Relaxed structures from a DFT study of B on Si's site at the Si core of the basal 90° Shockley partial in SiC (P63mc)

They can include metastable forms and reference structures, such as a clean host or a free molecule. Learned potentials proposed many of the starting structures, and made any amorphous part.

The defect in the dipole's cell (BC448Si447, charge -1), relaxed in r2SCAN:
896
Lattice="19.5527 -20.1928 -1.5565 17.7566 20.1928 1.5522 0 0 12.3107" pbc="T T T"
Si 8.974 -2.389 -0.185
C 8.889 -5.507 -0.063
C 17.576 -17.966 -0.012
Si 19.365 -17.343 -0.008
C 19.452 -15.45 -0.009
Si 15.933 -14.798 -0.01
Si 21.24 -14.823 -0.011
C 15.968 -12.907 -0.01
C 21.282 -12.921 -0.013
Si 14.202 -12.279 -0.011
Si 19.51 -12.287 -0.011
Si 24.851 -12.307 -0.019
C 14.203 -10.404 -0.012
C 19.52 -10.395 -0.011
C 24.864 -10.397 -0.014
Si 12.427 -9.795 -0.014
Si 17.742 -9.765 -0.011
Si 23.083 -9.751 -0.012
Si 28.431 -9.758 -0.015
C 12.411 -7.919 -0.019
C 17.721 -7.873 -0.011
C 23.076 -7.842 -0.01
C 28.441 -7.83 -0.008
Si 8.882 -7.358 -0.035
Si 14.171 -7.285 -0.012
Si 19.491 -7.238 -0.01
Si 24.857 -7.19 -0.008
Si 30.232 -7.202 -0.016
C 14.13 -5.407 -0.009
C 19.437 -5.35 -0.009
C 24.83 -5.282 -0.002
C 30.259 -5.287 -0.019
Si 10.644 -4.89 -0.019
Si 5.408 -4.816 -0.021
Si 15.875 -4.749 -0.007
Si 21.203 -4.7 -0.009
Si 32.078 -4.688 -0.01
Si 26.616 -4.607 0.035
C 10.653 -3.059 -0.01
C 5.49 -2.928 -0.018
C 15.774 -2.858 -0.001
C 21.086 -2.809 -0.013
C 32.162 -2.784 -0.014
Si 13.991 -2.256 0.002
Si 3.789 -2.24 0.011
Si 19.271 -2.196 -0.007
Si 24.647 -2.055 0.034
Si 30.369 -2.106 -0.025
C 13.786 -0.368 0.026
C 19.059 -0.312 -0.004
C 36.009 -0.304 -0.004
C 24.289 -0.194 0.038
C 26.564 -2.682 0.102
C 4.053 -0.347 0.072
Si 5.931 0.242 0.123
Si 11.992 0.227 0.07
Si 27.002 0.528 0.468
Si 9.406 0.202 1.201
C 8.071 -3.03 1.362
B 25.058 0.569 1.357
C 8.967 2.094 1.413
C 20.229 -17.981 1.534
Si 22.037 -17.363 1.537
C 22.118 -15.466 1.53
C 16.803 -15.434 1.528
Si 23.918 -14.85 1.522
Si 18.58 -14.809 1.528
C 13.324 -12.885 1.529
C 18.622 -12.912 1.527
C 23.952 -12.938 1.522
Si 16.854 -12.283 1.527
Si 22.177 -12.293 1.526
C 11.547 -10.415 1.526
C 16.859 -10.399 1.527
C 22.19 -10.393 1.527
C 27.538 -10.408 1.523
Si 9.771 -9.813 1.524
Si 15.083 -9.779 1.527
Si 20.408 -9.759 1.528
Si 25.759 -9.75 1.525
C 9.764 -7.947 1.511
C 15.063 -7.895 1.525
C 20.392 -7.86 1.529
C 25.761 -7.83 1.529
Si 11.529 -7.329 1.526
Si 16.824 -7.257 1.528
Si 22.168 -7.219 1.529
Si 27.547 -7.182 1.535
C 6.256 -5.459 1.516
C 11.509 -5.467 1.529
C 16.773 -5.372 1.531
C 22.12 -5.327 1.53
C 27.556 -5.267 1.548
Si 8.029 -4.88 1.457
Si 13.242 -4.789 1.529
Si 18.528 -4.724 1.531
Si 23.895 -4.66 1.532
Si 29.38 -4.651 1.534
C 2.888 -2.873 1.542
C 13.168 -2.898 1.54
C 18.413 -2.832 1.532
C 23.775 -2.774 1.533
C 29.452 -2.756 1.536
Si 6.372 -2.361 1.526
Si 11.397 -2.313 1.525
Si 16.613 -2.217 1.54
Si 21.944 -2.166 1.53
Si 33.113 -2.173 1.529
C 21.694 -0.292 1.527
C 33.357 -0.281 1.503
Si 19.905 0.328 1.538
Si 35.156 0.335 1.526
Si 29.891 0.393 1.521
C 14.382 2.176 1.549
C 19.725 2.22 1.539
C 24.913 2.269 1.531
Si 5.18 2.796 1.545
Si 10.752 2.756 1.514
Si 16.156 2.819 1.544
Si 21.475 2.86 1.537
Si 31.845 2.889 1.545
C 5.247 4.697 1.536
C 10.687 4.659 1.53
C 16.067 4.711 1.541
C 21.394 4.748 1.543
C 31.916 4.776 1.545
Si 7.055 5.308 1.508
Si 12.469 5.315 1.538
Si 17.839 5.353 1.541
Si 23.15 5.39 1.548
Si 28.414 5.443 1.55
C 7.076 7.23 1.527
C 12.442 7.226 1.54
C 17.797 7.249 1.542
C 23.117 7.276 1.546
C 28.422 7.313 1.544
Si 10.653 7.855 1.537
Si 16.013 7.868 1.542
Si 21.343 7.881 1.543
Si 26.647 7.907 1.549
C 10.656 9.772 1.542
C 16.006 9.764 1.544
C 21.328 9.762 1.542
C 26.642 9.771 1.539
Si 14.228 10.402 1.544
Si 19.558 10.393 1.543
Si 24.866 10.377 1.54
C 24.865 12.247 1.535
C 14.25 12.308 1.547
C 19.571 12.285 1.545
Si 16.039 12.929 1.547
Si 21.347 12.895 1.542
C 21.389 14.778 1.543
Si 27.653 -2.084 1.614
C 11.156 -0.423 1.591
C 1.343 -0.318 1.552
C 16.393 -0.332 1.556
Si 3.15 0.301 1.569
Si 14.574 0.283 1.581
C 3.351 2.193 1.552
C 30.073 2.285 1.561
Si 26.628 2.958 1.605
C 26.655 4.83 1.577
C 16.095 14.823 1.55
Si 17.89 15.448 1.55
C 18.004 17.345 1.556
Si 16.254 17.994 1.554
C 28.121 -0.238 1.748
C 6.745 -0.524 1.759
C 8.277 -0.529 2.471
Si 8.808 -2.36 2.905
C 24.472 -0.18 2.888
Si 8.882 -7.345 3.045
C 8.878 -5.483 3.02
Si 10.618 -4.835 3.049
Si 24.693 -2.062 3.015
C 30.807 -0.249 3.011
Si 22.608 0.357 3.018
Si 7.941 2.718 2.972
C 7.953 4.641 3.026
C 17.57 -17.965 3.067
Si 19.361 -17.342 3.07
C 19.45 -15.448 3.068
Si 15.945 -14.784 3.068
Si 21.238 -14.822 3.067
C 15.975 -12.898 3.068
C 21.281 -12.92 3.065
Si 14.205 -12.28 3.069
Si 19.509 -12.287 3.067
Si 24.853 -12.309 3.058
C 14.206 -10.406 3.067
C 19.519 -10.395 3.067
C 24.866 -10.398 3.064
Si 12.43 -9.799 3.064
Si 17.741 -9.767 3.067
Si 23.084 -9.752 3.066
Si 28.431 -9.757 3.065
C 12.418 -7.929 3.059
C 17.72 -7.874 3.067
C 23.076 -7.843 3.067
C 28.441 -7.83 3.075
Si 14.173 -7.286 3.063
Si 19.49 -7.239 3.068
Si 24.858 -7.192 3.068
Si 30.233 -7.203 3.076
C 14.133 -5.408 3.064
C 19.435 -5.351 3.07
C 24.832 -5.286 3.067
C 30.261 -5.289 3.085
Si 5.409 -4.821 3.065
Si 15.875 -4.747 3.07
Si 21.202 -4.701 3.068
Si 32.084 -4.695 3.076
Si 26.62 -4.611 3.076
C 5.495 -2.943 3.073
C 10.575 -2.939 3.056
C 15.771 -2.854 3.076
C 21.081 -2.813 3.068
C 32.181 -2.802 3.08
C 26.574 -2.689 3.08
Si 3.784 -2.25 3.081
Si 13.981 -2.249 3.084
Si 19.268 -2.197 3.072
Si 30.407 -2.109 3.071
C 3.971 -0.351 3.111
C 13.7 -0.367 3.139
C 19.048 -0.315 3.069
C 35.998 -0.303 3.077
Si 5.765 0.239 3.147
Si 0.5 0.32 3.095
Si 17.253 0.31 3.084
Si 32.55 0.359 3.052
C 6.067 2.13 3.067
C 11.662 2.118 3.085
C 17.071 2.203 3.08
C 22.354 2.243 3.074
C 32.704 2.254 3.078
Si 13.454 2.781 3.088
Si 18.829 2.84 3.076
Si 24.087 2.887 3.064
Si 34.478 2.869 3.078
Si 29.265 2.993 3.096
C 13.376 4.68 3.079
C 18.74 4.729 3.079
C 24.034 4.779 3.09
C 29.296 4.847 3.085
Si 9.758 5.279 3.064
Si 15.158 5.333 3.081
Si 20.503 5.369 3.079
Si 25.779 5.432 3.105
Si 31.064 5.431 3.083
C 9.757 7.208 3.075
C 15.121 7.238 3.081
C 20.461 7.26 3.081
C 25.768 7.304 3.092
Si 7.977 7.865 3.07
Si 13.333 7.86 3.081
Si 18.684 7.875 3.081
Si 23.993 7.895 3.084
Si 29.306 7.912 3.082
C 13.331 9.766 3.083
C 18.671 9.763 3.081
C 23.982 9.765 3.079
Si 11.552 10.42 3.082
Si 16.898 10.397 3.082
Si 22.211 10.385 3.08
C 11.567 12.343 3.086
C 16.918 12.296 3.085
C 22.216 12.267 3.08
Si 18.699 12.916 3.084
Si 23.99 12.864 3.073
Si 13.365 12.952 3.085
C 18.753 14.806 3.087
C 13.41 14.851 3.087
Si 20.538 15.425 3.085
Si 15.22 15.467 3.088
C 15.327 17.365 3.09
Si 18.91 17.978 3.096
Si 11.823 0.218 3.186
C 27.523 2.373 3.154
Si 27.859 0.561 3.446
Si 8.339 0.211 4.293
C 8.057 -3.009 4.496
Si 25.122 0.387 4.541
Si 29.957 0.538 4.473
C 8.795 2.08 4.503
C 20.227 -17.979 4.608
Si 22.034 -17.36 4.611
C 22.117 -15.464 4.604
C 16.802 -15.435 4.607
Si 18.58 -14.81 4.608
Si 23.917 -14.848 4.597
C 13.321 -12.891 4.608
C 18.621 -12.913 4.607
C 23.952 -12.937 4.597
Si 16.854 -12.282 4.608
Si 22.177 -12.293 4.603
C 11.549 -10.413 4.604
C 16.859 -10.398 4.607
C 22.19 -10.393 4.605
C 27.537 -10.409 4.6
Si 9.771 -9.813 4.599
Si 15.083 -9.776 4.605
Si 20.409 -9.758 4.606
Si 25.759 -9.749 4.603
C 9.765 -7.948 4.584
C 15.062 -7.892 4.604
C 20.394 -7.857 4.606
C 25.76 -7.827 4.608
Si 11.528 -7.326 4.589
Si 16.824 -7.256 4.606
Si 22.172 -7.215 4.606
Si 27.543 -7.173 4.614
C 6.257 -5.465 4.597
C 11.507 -5.461 4.582
C 16.772 -5.371 4.608
C 22.129 -5.319 4.606
C 27.534 -5.243 4.627
Si 8.02 -4.871 4.556
Si 13.249 -4.8 4.603
Si 18.528 -4.724 4.608
Si 23.908 -4.65 4.598
Si 29.337 -4.601 4.611
C 2.89 -2.867 4.622
C 13.182 -2.92 4.612
C 18.412 -2.833 4.611
C 23.817 -2.746 4.582
C 29.338 -2.632 4.608
Si 11.416 -2.367 4.626
Si 6.376 -2.301 4.609
Si 16.615 -2.217 4.615
Si 21.959 -2.162 4.594
Si 33.123 -2.174 4.611
C 1.358 -0.318 4.642
C 16.407 -0.332 4.622
C 21.71 -0.287 4.562
C 33.354 -0.282 4.608
Si 14.599 0.285 4.639
Si 19.909 0.327 4.592
Si 35.152 0.336 4.618
C 3.365 2.188 4.635
C 14.398 2.179 4.622
C 19.722 2.219 4.613
C 24.958 2.285 4.626
C 30.137 2.389 4.624
Si 10.683 2.683 4.598
Si 5.2 2.782 4.628
Si 16.164 2.823 4.619
Si 21.47 2.858 4.607
Si 31.884 2.933 4.62
C 10.654 4.619 4.61
C 5.254 4.687 4.616
C 16.072 4.713 4.618
C 21.393 4.747 4.617
C 31.938 4.807 4.62
Si 7.062 5.295 4.588
Si 12.452 5.295 4.615
Si 17.842 5.354 4.618
Si 23.145 5.4 4.617
Si 28.421 5.442 4.632
C 7.079 7.222 4.604
C 12.434 7.215 4.617
C 17.798 7.25 4.619
C 23.115 7.281 4.62
C 28.424 7.313 4.625
Si 10.651 7.855 4.614
Si 16.014 7.869 4.619
Si 21.341 7.883 4.62
Si 26.649 7.907 4.626
C 10.656 9.773 4.619
C 16.006 9.764 4.621
C 21.327 9.763 4.619
C 26.642 9.77 4.616
Si 14.229 10.404 4.621
Si 19.557 10.393 4.621
Si 24.867 10.379 4.617
C 14.25 12.311 4.624
C 19.57 12.284 4.622
C 24.866 12.251 4.612
Si 16.039 12.93 4.624
Si 21.346 12.894 4.62
C 16.094 14.824 4.626
C 21.388 14.777 4.622
Si 17.89 15.45 4.627
C 18.002 17.348 4.633
Si 16.25 17.994 4.631
Si 27.375 -2.06 4.673
C 6.593 -0.405 4.688
Si 3.177 0.297 4.668
Si 26.664 2.967 4.676
C 26.661 4.831 4.651
C 11.025 -0.537 4.836
C 26.894 -0.235 4.807
C 9.483 -0.557 5.513
Si 8.974 -2.389 5.97
C 17.575 -17.966 6.144
Si 19.366 -17.343 6.148
C 19.452 -15.449 6.146
Si 15.934 -14.797 6.146
Si 21.24 -14.823 6.145
C 15.968 -12.906 6.145
C 21.282 -12.92 6.143
Si 14.203 -12.278 6.145
Si 19.51 -12.287 6.144
Si 24.851 -12.307 6.136
C 14.203 -10.403 6.144
C 19.52 -10.395 6.144
C 24.864 -10.396 6.141
Si 12.427 -9.794 6.142
Si 17.742 -9.765 6.145
Si 23.083 -9.751 6.143
Si 28.431 -9.758 6.14
C 12.411 -7.919 6.137
C 17.721 -7.872 6.145
C 23.076 -7.841 6.145
C 28.441 -7.83 6.147
Si 8.882 -7.358 6.12
Si 14.171 -7.285 6.143
Si 19.491 -7.237 6.145
Si 24.857 -7.189 6.146
Si 30.232 -7.203 6.14
C 8.889 -5.507 6.092
C 14.13 -5.407 6.146
C 19.438 -5.349 6.146
C 24.828 -5.279 6.149
C 30.259 -5.288 6.136
Si 10.644 -4.89 6.136
Si 5.408 -4.816 6.134
Si 15.876 -4.749 6.148
Si 21.205 -4.699 6.144
Si 32.078 -4.688 6.146
C 10.653 -3.059 6.146
C 5.49 -2.928 6.137
C 21.09 -2.806 6.139
C 32.162 -2.784 6.141
Si 19.272 -2.195 6.146
Si 30.37 -2.106 6.129
C 19.063 -0.311 6.147
C 24.241 -0.254 6.08
C 30.636 -0.216 6.084
Si 22.498 0.35 6.117
Si 32.487 0.37 6.127
C 11.689 2.119 6.141
C 22.345 2.246 6.147
Si 7.952 2.722 6.09
Si 24.068 2.928 6.144
C 7.956 4.644 6.126
Si 9.758 5.282 6.144
Si 7.976 7.865 6.147
Si 26.618 -4.611 6.187
C 15.775 -2.858 6.155
C 26.564 -2.682 6.249
Si 13.991 -2.256 6.158
Si 3.789 -2.24 6.167
Si 24.642 -2.104 6.158
C 13.786 -0.368 6.182
C 4.053 -0.347 6.227
C 36.008 -0.304 6.151
Si 11.993 0.227 6.226
Si 0.495 0.322 6.168
Si 17.249 0.31 6.162
C 6.097 2.139 6.184
C 17.069 2.203 6.16
C 32.694 2.255 6.158
C 27.511 2.352 6.232
Si 13.467 2.793 6.152
Si 18.83 2.838 6.155
Si 29.262 2.942 6.178
Si 34.475 2.866 6.16
C 13.381 4.687 6.155
C 18.741 4.727 6.157
C 24.027 4.8 6.156
C 29.291 4.818 6.171
Si 15.161 5.337 6.155
Si 20.504 5.368 6.157
Si 25.781 5.436 6.181
Si 31.059 5.421 6.161
C 9.757 7.21 6.152
C 15.123 7.239 6.157
C 20.463 7.259 6.159
C 25.768 7.306 6.168
Si 13.334 7.859 6.155
Si 18.684 7.875 6.159
Si 23.992 7.895 6.161
Si 29.307 7.915 6.161
C 13.332 9.764 6.158
C 18.671 9.763 6.16
C 23.982 9.765 6.156
Si 11.554 10.415 6.159
Si 16.898 10.397 6.16
Si 22.211 10.385 6.158
C 11.573 12.332 6.164
C 16.917 12.297 6.162
C 22.216 12.267 6.158
Si 13.367 12.949 6.165
Si 18.699 12.916 6.162
Si 23.99 12.861 6.153
C 13.416 14.848 6.169
C 18.752 14.808 6.165
Si 20.538 15.428 6.164
Si 15.222 15.466 6.167
C 15.333 17.364 6.171
Si 18.911 17.979 6.176
Si 5.931 0.242 6.278
Si 27.162 0.533 6.53
Si 9.406 0.202 7.357
C 8.071 -3.03 7.518
Si 8.029 -4.88 7.612
Si 25.074 0.536 7.554
C 8.967 2.094 7.568
C 20.229 -17.981 7.69
Si 22.037 -17.363 7.692
C 22.118 -15.466 7.685
C 16.803 -15.433 7.684
Si 23.918 -14.85 7.677
Si 18.58 -14.809 7.684
C 13.324 -12.885 7.684
C 18.622 -12.912 7.683
C 23.952 -12.938 7.677
Si 16.854 -12.282 7.683
Si 22.177 -12.293 7.681
C 11.548 -10.414 7.682
C 16.859 -10.399 7.683
C 22.19 -10.393 7.682
C 27.538 -10.407 7.678
Si 9.771 -9.813 7.68
Si 15.083 -9.778 7.683
Si 20.408 -9.759 7.683
Si 25.758 -9.749 7.681
C 9.764 -7.946 7.667
C 15.063 -7.894 7.681
C 20.392 -7.86 7.684
C 25.76 -7.827 7.685
Si 11.529 -7.329 7.681
Si 16.825 -7.256 7.684
Si 22.168 -7.219 7.684
Si 27.547 -7.182 7.691
C 6.256 -5.459 7.671
C 11.509 -5.467 7.684
C 16.774 -5.371 7.686
C 22.12 -5.326 7.686
C 27.555 -5.265 7.704
Si 13.242 -4.789 7.684
Si 18.53 -4.723 7.686
Si 23.894 -4.665 7.688
Si 29.382 -4.653 7.69
C 2.888 -2.873 7.697
C 13.168 -2.898 7.696
C 18.416 -2.831 7.688
C 23.778 -2.773 7.688
C 29.453 -2.758 7.691
Si 6.372 -2.361 7.682
Si 11.397 -2.313 7.681
Si 16.615 -2.216 7.695
Si 21.943 -2.169 7.685
Si 33.113 -2.173 7.685
C 11.156 -0.423 7.747
C 1.343 -0.318 7.707
C 16.397 -0.331 7.712
C 21.698 -0.289 7.68
C 33.356 -0.281 7.659
Si 3.15 0.301 7.724
Si 14.575 0.283 7.737
Si 19.902 0.328 7.692
Si 35.156 0.335 7.682
Si 29.914 0.393 7.687
C 3.351 2.193 7.707
C 14.383 2.177 7.704
C 19.725 2.22 7.694
C 30.078 2.287 7.718
C 24.906 2.387 7.702
Si 5.18 2.796 7.7
Si 10.753 2.756 7.67
Si 16.157 2.819 7.699
Si 21.472 2.862 7.691
Si 31.851 2.891 7.702
C 5.247 4.697 7.691
C 10.687 4.659 7.686
C 16.068 4.711 7.696
C 21.395 4.748 7.698
C 26.663 4.843 7.731
C 31.918 4.778 7.7
Si 7.055 5.309 7.664
Si 12.469 5.315 7.694
Si 17.84 5.352 7.696
Si 23.147 5.398 7.704
Si 28.422 5.452 7.706
C 7.076 7.23 7.682
C 12.442 7.226 7.695
C 17.797 7.249 7.697
C 23.117 7.28 7.701
C 28.424 7.319 7.699
Si 10.653 7.855 7.693
Si 16.013 7.868 7.697
Si 21.342 7.883 7.698
Si 26.648 7.909 7.704
C 10.656 9.772 7.697
C 16.006 9.763 7.699
C 21.328 9.763 7.697
C 26.642 9.773 7.694
Si 14.228 10.402 7.699
Si 19.558 10.393 7.698
Si 24.866 10.377 7.695
C 24.865 12.247 7.69
C 14.25 12.308 7.703
C 19.571 12.285 7.7
Si 16.039 12.929 7.702
Si 21.347 12.895 7.697
C 16.095 14.823 7.705
C 21.389 14.778 7.699
Si 17.89 15.448 7.705
C 18.003 17.345 7.712
Si 16.253 17.994 7.709
Si 27.657 -2.088 7.769
Si 26.658 2.984 7.762
C 6.744 -0.524 7.914
C 28.147 -0.238 7.907
C 8.277 -0.529 8.627
Si 8.808 -2.36 9.061
Si 7.941 2.718 9.127
C 17.571 -17.965 9.223
Si 19.362 -17.342 9.226
C 19.45 -15.448 9.223
Si 15.943 -14.785 9.224
Si 21.238 -14.822 9.222
C 15.974 -12.899 9.224
C 21.281 -12.92 9.22
Si 14.204 -12.282 9.225
Si 19.509 -12.287 9.222
Si 24.853 -12.309 9.213
C 14.205 -10.407 9.223
C 19.52 -10.395 9.223
C 24.866 -10.397 9.219
Si 12.43 -9.799 9.221
Si 17.741 -9.766 9.223
Si 23.084 -9.752 9.221
Si 28.431 -9.757 9.22
C 12.418 -7.929 9.215
C 17.72 -7.874 9.223
C 23.076 -7.841 9.223
C 28.44 -7.829 9.23
Si 8.882 -7.345 9.201
Si 14.173 -7.286 9.219
Si 19.49 -7.238 9.224
Si 24.857 -7.19 9.225
Si 30.232 -7.203 9.232
C 8.878 -5.483 9.175
C 14.133 -5.408 9.219
C 19.437 -5.35 9.225
C 24.83 -5.28 9.227
C 30.261 -5.288 9.241
Si 5.409 -4.821 9.22
Si 10.618 -4.835 9.204
Si 15.875 -4.747 9.225
Si 21.203 -4.701 9.226
Si 32.085 -4.696 9.231
Si 26.62 -4.612 9.234
C 5.495 -2.943 9.228
C 10.575 -2.939 9.211
C 15.772 -2.854 9.231
C 21.085 -2.81 9.226
C 32.181 -2.802 9.236
C 26.57 -2.684 9.24
Si 3.784 -2.25 9.236
Si 13.982 -2.249 9.239
Si 19.27 -2.196 9.229
Si 24.682 -2.107 9.204
Si 30.407 -2.11 9.23
C 19.055 -0.313 9.228
C 35.998 -0.303 9.233
C 24.407 -0.231 9.16
C 30.813 -0.249 9.176
Si 17.255 0.31 9.24
Si 22.559 0.36 9.205
Si 32.555 0.359 9.211
C 6.067 2.13 9.223
C 11.662 2.119 9.241
C 17.071 2.203 9.236
C 22.352 2.247 9.233
C 32.705 2.254 9.236
Si 13.455 2.781 9.244
Si 18.829 2.841 9.233
Si 34.478 2.869 9.234
C 7.953 4.641 9.181
C 13.377 4.68 9.235
C 18.741 4.729 9.234
C 29.296 4.847 9.241
Si 9.758 5.279 9.22
Si 15.158 5.333 9.236
Si 20.503 5.369 9.237
Si 31.064 5.432 9.239
C 9.757 7.208 9.23
C 15.121 7.238 9.236
C 20.462 7.26 9.237
C 25.768 7.307 9.247
Si 7.976 7.865 9.225
Si 13.333 7.86 9.236
Si 18.684 7.875 9.236
Si 23.992 7.896 9.242
Si 29.307 7.913 9.239
C 13.331 9.766 9.238
C 18.671 9.763 9.237
C 23.982 9.765 9.235
Si 11.552 10.42 9.237
Si 16.898 10.397 9.238
Si 22.211 10.386 9.236
C 11.567 12.343 9.241
C 16.918 12.296 9.24
C 22.216 12.268 9.235
Si 18.699 12.916 9.24
Si 23.99 12.864 9.229
Si 13.365 12.952 9.24
C 18.753 14.806 9.243
C 13.41 14.851 9.242
Si 20.538 15.425 9.24
Si 15.22 15.467 9.244
C 15.327 17.365 9.246
C 3.971 -0.351 9.266
C 13.701 -0.367 9.294
Si 5.765 0.239 9.302
Si 11.823 0.218 9.341
Si 0.5 0.32 9.25
C 27.52 2.374 9.312
Si 24.07 2.926 9.256
Si 29.268 2.992 9.254
C 24.028 4.8 9.254
Si 25.781 5.437 9.266
Si 18.909 17.978 9.251
Si 27.856 0.56 9.627
Si 8.339 0.212 10.449
Si 29.955 0.535 10.637
C 9.765 -7.949 10.739
Si 11.528 -7.327 10.745
C 11.507 -5.461 10.737
Si 8.02 -4.871 10.711
C 8.057 -3.01 10.651
C 21.712 -0.287 10.745
C 8.795 2.08 10.658
Si 7.062 5.295 10.743
C 20.228 -17.979 10.764
Si 22.034 -17.36 10.767
C 22.117 -15.464 10.759
C 16.801 -15.436 10.763
Si 18.579 -14.81 10.763
Si 23.917 -14.848 10.752
C 13.319 -12.895 10.764
C 18.621 -12.913 10.762
C 23.952 -12.937 10.752
Si 16.854 -12.283 10.763
Si 22.177 -12.293 10.758
C 11.548 -10.415 10.76
C 16.859 -10.398 10.762
C 22.19 -10.393 10.76
C 27.537 -10.409 10.755
Si 9.771 -9.814 10.754
Si 15.083 -9.777 10.761
Si 20.409 -9.758 10.761
Si 25.759 -9.749 10.758
C 15.062 -7.892 10.759
C 20.394 -7.857 10.762
C 25.76 -7.827 10.763
Si 16.824 -7.256 10.761
Si 22.172 -7.215 10.763
Si 27.542 -7.172 10.77
C 6.257 -5.465 10.753
C 16.772 -5.371 10.764
C 22.129 -5.318 10.764
C 27.533 -5.241 10.783
Si 13.249 -4.8 10.758
Si 18.528 -4.724 10.764
Si 23.907 -4.648 10.769
Si 29.335 -4.598 10.767
C 2.89 -2.867 10.777
C 13.182 -2.92 10.767
C 18.412 -2.833 10.766
C 23.816 -2.742 10.767
C 29.335 -2.629 10.764
Si 11.416 -2.367 10.781
Si 6.376 -2.301 10.764
Si 16.615 -2.217 10.771
Si 21.958 -2.162 10.762
Si 33.124 -2.174 10.767
Si 27.365 -2.047 10.843
C 6.593 -0.405 10.843
C 1.358 -0.318 10.798
C 16.408 -0.332 10.777
C 33.356 -0.283 10.766
Si 3.177 0.297 10.823
Si 14.599 0.285 10.794
Si 19.908 0.328 10.761
Si 35.153 0.336 10.775
Si 25.105 0.391 10.781
C 3.365 2.188 10.791
C 14.398 2.179 10.777
C 19.721 2.22 10.77
C 24.95 2.288 10.78
C 30.132 2.386 10.783
Si 10.683 2.683 10.753
Si 5.2 2.782 10.783
Si 16.164 2.823 10.775
Si 21.467 2.86 10.775
Si 31.88 2.932 10.778
Si 26.66 2.961 10.845
C 10.654 4.619 10.765
C 5.254 4.687 10.771
C 16.072 4.713 10.773
C 21.392 4.749 10.775
C 26.659 4.828 10.807
C 31.936 4.806 10.777
Si 12.452 5.295 10.771
Si 17.842 5.354 10.774
Si 23.144 5.404 10.787
Si 28.419 5.439 10.79
C 7.079 7.223 10.76
C 12.434 7.215 10.773
C 17.798 7.25 10.775
C 23.114 7.284 10.78
C 28.424 7.311 10.78
Si 10.651 7.855 10.77
Si 16.014 7.869 10.774
Si 21.34 7.884 10.777
Si 26.648 7.906 10.784
C 10.656 9.773 10.774
C 16.006 9.764 10.776
C 21.327 9.764 10.775
C 26.642 9.77 10.772
Si 14.229 10.404 10.776
Si 19.557 10.393 10.776
Si 24.867 10.379 10.773
C 14.25 12.311 10.779
C 19.57 12.284 10.778
C 24.866 12.251 10.767
Si 16.039 12.93 10.779
Si 21.346 12.894 10.776
C 16.094 14.824 10.782
C 21.388 14.777 10.777
Si 17.89 15.45 10.782
C 18.002 17.348 10.789
Si 16.25 17.994 10.787
C 11.025 -0.537 10.991
C 26.873 -0.228 10.985
C 9.483 -0.557 11.668
C 30.635 -0.217 12.24
Si 7.952 2.722 12.246
Si 0.496 0.322 12.324
Si 17.248 0.31 12.32
Si 22.531 0.355 12.305
Si 32.485 0.368 12.284
C 6.097 2.139 12.339
C 11.689 2.119 12.296
C 17.068 2.203 12.316
C 22.342 2.247 12.306
C 32.693 2.254 12.314
Si 13.466 2.793 12.307
Si 18.829 2.838 12.313
Si 24.078 2.898 12.328
Si 29.238 2.927 12.338
Si 34.474 2.865 12.316
C 7.956 4.644 12.281
C 13.381 4.687 12.31
C 18.74 4.728 12.313
C 24.028 4.786 12.317
C 29.284 4.808 12.326
Si 9.758 5.283 12.299
Si 15.161 5.337 12.311
Si 20.503 5.368 12.315
Si 25.778 5.429 12.341
Si 31.052 5.416 12.317
C 9.757 7.21 12.307
C 15.123 7.239 12.312
C 20.462 7.259 12.315
C 25.767 7.302 12.324
Si 7.976 7.865 12.302
Si 13.334 7.859 12.311
Si 18.683 7.875 12.314
Si 23.993 7.895 12.319
Si 29.306 7.912 12.317
C 13.332 9.764 12.313
C 18.671 9.763 12.315
C 23.982 9.765 12.312
Si 11.554 10.415 12.314
Si 16.898 10.397 12.316
Si 22.211 10.385 12.314
C 11.573 12.332 12.319
C 16.917 12.297 12.318
C 22.216 12.267 12.313
Si 13.367 12.949 12.32
Si 18.699 12.916 12.317
Si 23.991 12.861 12.308
C 13.416 14.847 12.324
C 18.752 14.807 12.32
Si 20.538 15.428 12.319
Si 15.222 15.466 12.322
C 15.333 17.364 12.326
Si 18.911 17.979 12.331
C 27.49 2.329 12.396
